Relaxed surfaces of LuPtSn (F-43m)

Miller indices refer to the conventional cell with roughly a = 6.5 Å. A slab's termination, or an adsorbate's site, needn't be the most stable one. Unless it was free, the lattice is the bulk crystal's, which may come from another functional.

A (111) slab (4 Lu, 4 Pt and 4 Sn atoms), relaxed in r2SCAN with the first 6 atoms held:
12
Lattice="4.613 0 0 -2.3065 3.995 0 0 0 28.4228" pbc="T T F"
Lu 2.307 1.332 11.387
Pt 0 0 12.328
Sn 0 2.663 13.27
Lu 0 0 15.153
Pt 0 2.663 16.095
Sn 2.307 1.332 17.036
Lu 0 2.663 7.768
Pt 2.307 1.332 8.63
Sn 0 0 9.464
Lu 0 2.663 18.9
Pt 2.307 1.332 19.865
Sn 0 0 20.649

A (110) slab (7 Lu, 7 Pt and 7 Sn atoms), relaxed in r2SCAN:
21
Lattice="4.613 0 0 0 6.5238 0 0 0 29.0791" pbc="T T F"
Sn 0 0.089 7.593
Lu 0 3.256 7.674
Pt 2.307 1.571 7.778
Sn 2.307 3.246 9.945
Pt 0 4.867 9.881
Lu 2.307 6.502 9.956
Sn 0 0.017 12.244
Pt 2.307 1.639 12.239
Lu 0 3.282 12.231
Sn 2.307 3.249 14.54
Pt 0 4.898 14.54
Lu 2.307 6.522 14.54
Sn 0 0.017 16.835
Pt 2.307 1.639 16.84
Lu 0 3.282 16.848
Sn 2.307 3.246 19.134
Lu 2.307 6.502 19.123
Pt 0 4.867 19.199
Pt 2.307 1.571 21.301
Lu 0 3.256 21.405
Sn 0 0.089 21.486

A (100) slab (10 Lu, 10 Pt and 10 Sn atoms), relaxed in r2SCAN:
30
Lattice="6.5238 0 0 0 6.5238 0 0 0 31.5495" pbc="T T F"
Pt 1.631 4.893 7.975
Sn 6.489 0.035 9.228
Sn 3.297 3.227 9.228
Lu 3.277 0.015 9.305
Lu 6.509 3.247 9.305
Pt 1.631 1.631 10.857
Pt 4.893 4.893 10.856
Sn 3.261 0.001 12.511
Lu 6.519 0.002 12.514
Sn 0.001 3.261 12.511
Lu 3.267 3.26 12.514
Pt 4.893 1.631 14.142
Pt 1.631 4.893 14.129
Sn 0 0 15.775
Lu 3.258 0 15.775
Lu 0.004 3.262 15.775
Sn 3.262 3.262 15.775
Pt 1.631 1.631 17.42
Pt 4.893 4.893 17.408
Sn 0.001 3.263 19.038
Lu 3.267 3.264 19.036
Sn 3.261 6.522 19.038
Lu 6.519 6.522 19.036
Pt 4.893 1.631 20.694
Pt 1.631 4.893 20.693
Lu 6.509 3.277 22.245
Lu 3.277 6.509 22.245
Sn 3.297 3.297 22.322
Sn 6.489 6.489 22.322
Pt 1.631 1.631 23.575

A (331) slab (10 Lu, 10 Pt and 10 Sn atoms), relaxed in r2SCAN with the first 12 atoms held:
30
Lattice="4.613 0 0 2.3065 10.0539 0 0 0 29.4583" pbc="T T F"
Lu 4.613 4.233 12.11
Pt 2.307 2.646 12.484
Sn 4.613 1.058 12.858
Lu 2.307 7.937 13.607
Pt 4.613 6.35 13.981
Sn 2.307 4.762 14.355
Lu 2.307 1.587 15.103
Pt 0 0 15.477
Sn 4.613 8.466 15.852
Lu 4.613 5.292 16.6
Pt 2.307 3.704 16.974
Sn 4.613 2.117 17.348
Lu 4.613 3.067 7.788
Pt 2.307 1.516 8.161
Sn 0 -0.001 8.323
Lu 2.307 6.864 9.159
Pt 4.613 5.249 9.546
Sn 2.307 3.71 9.851
Lu 2.307 0.507 10.657
Pt 2.307 8.948 10.961
Sn 4.613 7.398 11.347
Lu 2.307 9.001 18.094
Pt 4.613 7.408 18.504
Sn 2.307 5.838 18.821
Lu 2.307 2.64 19.562
Pt 4.613 1.053 19.99
Sn 4.613 9.612 20.286
Lu 4.613 6.364 21.029
Pt 2.307 4.697 21.301
Sn 4.613 3.281 21.695
